Relaxed crystal structures

Be6SiC4 (P-4m2), relaxed in r2SCAN:
{"group": "P-4m2", "cell": {"a": 3.04, "c": 8.77}, "sites": [["Si", "1a", 0, 0, 0], ["Be", "2e", 0, 0, 0.2618], ["Be", "2f", 0.5, 0.5, 0.2427], ["Be", "1c", 0.5, 0.5, 0.5], ["Be", "1d", 0, 0, 0.5], ["C", "2g", 0, 0.5, 0.1317], ["C", "2g", 0, 0.5, 0.6232]]}

Be6SiC4 (P-4m2), relaxed in r2SCAN:
{"group": "P-4m2", "cell": {"a": 3.052, "c": 17.428}, "sites": [["C", "1a", 0, 0, 0], ["Si", "2g", 0, 0.5, 0.0625], ["C", "2f", 0.5, 0.5, 0.1289], ["Be", "2g", 0, 0.5, 0.1946], ["Be", "2g", 0, 0.5, 0.8157], ["C", "2e", 0, 0, 0.2521], ["Be", "2g", 0, 0.5, 0.3154], ["Be", "2g", 0, 0.5, 0.6874], ["C", "2f", 0.5, 0.5, 0.376], ["Be", "2g", 0, 0.5, 0.4385], ["Be", "2g", 0, 0.5, 0.5624], ["C", "1d", 0, 0, 0.5]]}

CaMgSi (F-43m), relaxed in r2SCAN:
{"group": "F-43m", "cell": {"a": 6.736}, "sites": [["Si", "4a", 0, 0, 0], ["Mg", "4c", 0.25, 0.25, 0.25], ["Ca", "4d", 0.75, 0.75, 0.75]]}

Be6SiC4 (P-4m2), relaxed in r2SCAN:
{"group": "P-4m2", "cell": {"a": 3.054, "c": 26.097}, "sites": [["Si", "1a", 0, 0, 0], ["C", "2g", 0, 0.5, 0.042], ["Si", "2f", 0.5, 0.5, 0.0837], ["C", "2g", 0, 0.5, 0.872], ["Be", "2f", 0.5, 0.5, 0.1719], ["Be", "2e", 0, 0, 0.165], ["C", "2g", 0, 0.5, 0.2103], ["Be", "2f", 0.5, 0.5, 0.2525], ["Be", "2e", 0, 0, 0.2507], ["C", "2g", 0, 0.5, 0.707], ["Be", "2f", 0.5, 0.5, 0.3347], ["Be", "2e", 0, 0, 0.3342], ["C", "2g", 0, 0.5, 0.3758], ["Be", "2f", 0.5, 0.5, 0.4173], ["Be", "2e", 0, 0, 0.4172], ["C", "2g", 0, 0.5, 0.5414], ["Be", "1c", 0.5, 0.5, 0.5], ["Be", "1d", 0, 0, 0.5]]}

Be6SiC4 (R3m), relaxed in r2SCAN:
{"group": "R3m", "cell": {"a": 3.067, "c": 30.695}, "sites": [["C", "3a", 0, 0, 0], ["Si", "3a", 0, 0, 0.6787], ["Be", "3a", 0, 0, 0.0633], ["C", "3a", 0, 0, 0.7454], ["Be", "3a", 0, 0, 0.4369], ["Be", "3a", 0, 0, 0.8135], ["C", "3a", 0, 0, 0.4952], ["Be", "3a", 0, 0, 0.1867], ["Be", "3a", 0, 0, 0.564], ["C", "3a", 0, 0, 0.2454], ["Be", "3a", 0, 0, 0.9358]]}
